Relaxed structures: Fm-3m Au(110) on P63mc BeO(10-10)

6 cells of Au(110) on 6 of BeO(10-10), with [001] along [1-210]; the film is strained by +0.1% and −1.9% in the plane and +1.6% along its normal. The learned potential PET-MAD placed the film on the substrate, for up to three pairs of terminations. DFT then relaxed up to 6 Å on each side of the interface, with the rest of the substrate held and the rest of the film rigid, and the same atoms of each slab alone.

The interface (Au48Be84O84), relaxed in r2SCAN+rVV10:
216
Lattice="8.0661 0 0 0 8.7324 0 0 0 40.32" pbc="T T F"
O 2.688 2.743 6.602
O 5.376 2.743 6.602
O 8.065 2.743 6.602
O 2.688 7.109 6.602
O 5.376 7.109 6.602
O 8.065 7.109 6.602
Be 2.687 4.226 6.824
Be 5.376 4.226 6.824
Be 8.065 4.226 6.824
Be 2.687 8.592 6.824
Be 5.376 8.592 6.824
Be 8.065 8.592 6.824
Be 1.344 2.197 7.236
Be 4.032 2.197 7.236
Be 6.721 2.197 7.236
Be 1.344 6.563 7.236
Be 4.032 6.563 7.236
Be 6.721 6.563 7.236
O 1.342 0.538 7.302
O 4.031 0.538 7.302
O 6.72 0.538 7.302
O 1.342 4.905 7.302
O 4.031 4.905 7.302
O 6.72 4.905 7.302
O 1.343 2.722 8.894
O 4.032 2.722 8.894
O 6.721 2.722 8.894
Be 1.344 4.351 8.925
Be 4.033 4.351 8.925
Be 6.722 4.351 8.925
O 1.343 7.088 8.894
O 4.032 7.088 8.894
O 6.721 7.088 8.894
Be 1.344 8.717 8.925
Be 4.033 8.717 8.925
Be 6.722 8.717 8.925
Be 0 2.193 9.646
Be 2.688 2.193 9.646
Be 5.377 2.193 9.646
Be 0 6.559 9.646
Be 2.688 6.559 9.646
Be 5.377 6.559 9.646
O 0 0.537 9.653
O 2.689 0.537 9.653
O 5.377 0.537 9.653
O 0 4.903 9.653
O 2.689 4.903 9.653
O 5.377 4.903 9.653
Be 0 0 11.207
Be 2.689 0 11.207
Be 5.377 0 11.207
O 0 2.716 11.207
O 2.689 2.716 11.207
O 5.377 2.716 11.207
Be 0 4.366 11.207
Be 2.689 4.366 11.207
Be 5.377 4.366 11.207
O 0 7.082 11.207
O 2.689 7.082 11.207
O 5.377 7.082 11.207
O 1.344 0.533 11.983
O 4.033 0.533 11.983
O 6.722 0.533 11.983
Be 1.344 2.183 11.983
Be 4.033 2.183 11.983
Be 6.722 2.183 11.983
O 1.344 4.899 11.983
O 4.033 4.899 11.983
O 6.722 4.899 11.983
Be 1.344 6.549 11.983
Be 4.033 6.549 11.983
Be 6.722 6.549 11.983
Be 1.344 0 13.535
Be 4.033 0 13.535
Be 6.722 0 13.535
O 1.344 2.716 13.535
O 4.033 2.716 13.535
O 6.722 2.716 13.535
Be 1.344 4.366 13.535
Be 4.033 4.366 13.535
Be 6.722 4.366 13.535
O 1.344 7.082 13.535
O 4.033 7.082 13.535
O 6.722 7.082 13.535
O 0 0.533 14.312
O 2.689 0.533 14.312
O 5.377 0.533 14.312
Be 0 2.183 14.312
Be 2.689 2.183 14.312
Be 5.377 2.183 14.312
O 0 4.899 14.312
O 2.689 4.899 14.312
O 5.377 4.899 14.312
Be 0 6.549 14.312
Be 2.689 6.549 14.312
Be 5.377 6.549 14.312
Be 0 0 15.864
Be 2.689 0 15.864
Be 5.377 0 15.864
O 0 2.716 15.864
O 2.689 2.716 15.864
O 5.377 2.716 15.864
Be 0 4.366 15.864
Be 2.689 4.366 15.864
Be 5.377 4.366 15.864
O 0 7.082 15.864
O 2.689 7.082 15.864
O 5.377 7.082 15.864
O 1.344 0.533 16.64
O 4.033 0.533 16.64
O 6.722 0.533 16.64
Be 1.344 2.183 16.64
Be 4.033 2.183 16.64
Be 6.722 2.183 16.64
O 1.344 4.899 16.64
O 4.033 4.899 16.64
O 6.722 4.899 16.64
Be 1.344 6.549 16.64
Be 4.033 6.549 16.64
Be 6.722 6.549 16.64
Be 1.343 0.011 18.202
Be 4.032 0.011 18.196
Be 6.723 0.011 18.201
O 1.34 2.718 18.205
O 4.032 2.718 18.199
O 6.726 2.718 18.204
Be 1.343 4.372 18.205
Be 4.033 4.373 18.2
Be 6.723 4.372 18.204
O 1.341 7.084 18.198
O 4.032 7.085 18.192
O 6.726 7.084 18.197
O 2.688 0.539 18.949
O 5.378 0.539 18.947
Be 2.683 2.174 18.945
Be 5.381 2.173 18.942
Be 0 6.533 18.942
Be 2.688 6.535 18.93
Be 5.378 6.535 18.927
O 0 0.537 18.964
Be 0 2.173 18.966
O 0 4.899 18.969
O 2.688 4.902 18.953
O 5.378 4.902 18.951
O 5.377 2.725 20.549
O 2.695 7.096 20.53
O 5.371 7.096 20.526
Be 2.703 0.02 20.567
Be 5.364 0.021 20.564
Be 8.063 0.013 20.587
O 2.689 2.724 20.554
O 8.065 2.719 20.593
Be 2.702 4.379 20.588
Be 5.365 4.38 20.585
Be 8.063 4.373 20.615
O 8.065 7.096 20.559
Be 4.034 2.072 21.098
Be 4.034 6.441 21.067
Be 1.352 6.471 21.102
Be 6.712 6.467 21.096
O 1.351 0.545 21.233
O 6.713 0.548 21.234
O 4.034 0.566 21.221
Be 1.354 2.088 21.191
Be 6.71 2.085 21.18
O 4.034 4.943 21.228
O 1.352 4.952 21.227
O 6.712 4.951 21.229
Au 1.895 5.524 23.596
Au 5.982 5.525 23.598
Au 1.885 8.441 23.552
Au 5.992 8.442 23.561
Au 1.903 2.619 23.658
Au 5.977 2.617 23.654
Au 3.939 6.996 24.837
Au 3.94 1.159 24.904
Au 3.941 4.075 24.925
Au 7.971 6.99 24.937
Au 7.971 1.168 24.964
Au 7.97 4.067 24.975
Au 1.937 5.534 26.43
Au 5.939 5.536 26.436
Au 1.939 8.44 26.41
Au 5.938 8.439 26.42
Au 1.937 2.617 26.506
Au 5.939 2.617 26.505
Au 3.937 1.141 27.912
Au 7.972 1.143 27.913
Au 3.937 4.091 27.916
Au 7.971 4.089 27.916
Au 3.935 6.988 27.904
Au 7.973 6.988 27.909
Au 1.92 2.617 29.412
Au 5.953 2.617 29.412
Au 1.92 5.528 29.412
Au 5.953 5.528 29.412
Au 1.92 8.438 29.412
Au 5.953 8.438 29.412
Au 3.935 1.162 30.858
Au 7.968 1.162 30.858
Au 3.935 4.073 30.858
Au 7.968 4.073 30.858
Au 3.935 6.983 30.858
Au 7.968 6.983 30.858
Au 1.92 2.613 32.439
Au 5.953 2.613 32.439
Au 1.92 5.524 32.439
Au 5.953 5.524 32.439
Au 1.92 8.435 32.439
Au 5.953 8.435 32.439
Au 3.939 1.157 33.745
Au 7.973 1.157 33.745
Au 3.939 4.068 33.745
Au 7.973 4.068 33.745
Au 3.939 6.979 33.745
Au 7.973 6.979 33.745

The strained slab of Fm-3m Au(110) alone (Au48), relaxed in r2SCAN+rVV10:
48
Lattice="8.0661 0 0 0 8.7324 0 0 0 24" pbc="T T F"
Au 1.913 2.604 6.964
Au 5.946 2.604 6.964
Au 1.913 5.515 6.964
Au 5.946 5.515 6.964
Au 1.913 8.426 6.964
Au 5.946 8.426 6.964
Au 3.93 1.149 8.257
Au 7.963 1.149 8.257
Au 3.93 4.059 8.257
Au 7.963 4.059 8.257
Au 3.93 6.97 8.257
Au 7.963 6.97 8.257
Au 1.913 2.604 9.807
Au 5.946 2.604 9.807
Au 1.913 5.515 9.807
Au 5.946 5.515 9.807
Au 1.913 8.426 9.807
Au 5.946 8.426 9.807
Au 3.929 1.149 11.246
Au 7.962 1.149 11.246
Au 3.929 4.059 11.246
Au 7.962 4.059 11.246
Au 3.929 6.97 11.246
Au 7.962 6.97 11.246
Au 1.912 2.604 12.752
Au 5.945 2.604 12.752
Au 1.912 5.515 12.752
Au 5.945 5.515 12.752
Au 1.912 8.426 12.752
Au 5.945 8.426 12.752
Au 3.927 1.149 14.198
Au 7.96 1.149 14.198
Au 3.927 4.06 14.198
Au 7.96 4.06 14.198
Au 3.927 6.971 14.198
Au 7.96 6.971 14.198
Au 1.912 2.601 15.779
Au 5.945 2.601 15.779
Au 1.912 5.511 15.779
Au 5.945 5.511 15.779
Au 1.912 8.422 15.779
Au 5.945 8.422 15.779
Au 3.932 1.145 17.086
Au 7.965 1.145 17.086
Au 3.932 4.055 17.086
Au 7.965 4.055 17.086
Au 3.932 6.966 17.086
Au 7.965 6.966 17.086
